Relaxed surfaces of Gd2O3 (Ia-3)

Miller indices refer to the conventional cell with roughly a = 10.8 Å. A slab's termination, or an adsorbate's site, needn't be the most stable one. Unless it was free, the lattice is the bulk crystal's, which may come from another functional.

A (110) slab (32 Gd and 48 O atoms), relaxed in r2SCAN with the first 33 atoms held:
80
Lattice="9.3538 0 0 -3.1179 8.8189 0 0 0 29.3019" pbc="T T F"
Gd -0.195 3.031 11.748
Gd 2.922 7.44 11.748
O 5.689 0.882 11.823
O 6.928 3.579 11.912
O 3.81 5.234 11.901
Gd 3.313 0.964 11.987
O 0.692 4.416 13.34
O 7.05 6.38 13.429
Gd -2.922 8.681 13.418
O 3.932 2.52 13.569
O 8.539 1.89 13.746
Gd 6.236 2.205 13.657
Gd 0 6.614 13.657
Gd 2.922 4.548 13.897
O 2.303 6.848 13.886
O -0.692 8.813 13.975
Gd -0.195 3.445 15.327
O 5.544 0.831 15.403
O 5.544 7.994 15.413
O 6.783 3.527 15.492
Gd 3.313 1.379 15.567
O 4.183 5.366 15.642
Gd 6.431 5.788 15.567
O 2.053 3.299 15.731
O -0.547 5.687 15.72
Gd 3.313 7.578 15.806
O 2.303 0.081 17.159
Gd 6.431 2.067 17.237
O -0.547 2.25 17.248
O 2.053 6.476 17.387
Gd 0 0 17.476
Gd 3.118 4.409 17.476
O 4.183 2.343 17.565
O 2.516 3.554 7.826
O -0.864 5.073 7.873
O 0.665 7.984 7.936
Gd 2.899 7.965 7.854
Gd 3.319 1.414 8.068
Gd 6.456 5.817 8.095
O 5.11 7.59 8.078
O 5.706 1.211 8.181
O 1.183 1.078 8.264
Gd 0.324 3.208 8.252
O 5.45 4.503 9.478
Gd 0.181 6.494 9.493
O 2.578 6.693 9.604
Gd 9.31 0.044 9.746
O 8.301 2.101 9.762
Gd 3.143 4.427 9.794
O -2.089 6.751 9.889
O 3.696 2.193 10.111
Gd 6.078 2.348 10.083
O 0.864 4.309 10.122
Gd 6.026 5.668 11.548
O 1.052 1.108 11.591
O 0.527 7.52 11.565
O 5.166 7.846 11.685
O 6.787 6.571 17.721
Gd -0.208 6.767 17.678
O 3.921 8.726 17.798
Gd 2.946 1.28 19.163
O 6.808 3.174 19.224
O 2.066 3.443 19.271
O 4.188 5.504 19.266
Gd -0.178 3.06 19.401
O 0.668 0.85 19.517
O -0.551 5.345 19.512
Gd 2.929 7.419 19.468
O 0.683 7.975 19.565
Gd 6.434 5.459 19.783
O 7.04 0.024 20.877
O 4.019 2.015 20.946
Gd 3.406 4.264 20.988
Gd 0.025 6.654 21.132
Gd 6.251 2.276 21.162
O -2.186 7.121 21.213
O 2.108 6.051 21.284
Gd 9.093 0.224 21.365
O -0.784 2.38 21.461
O 5.55 4.34 21.523
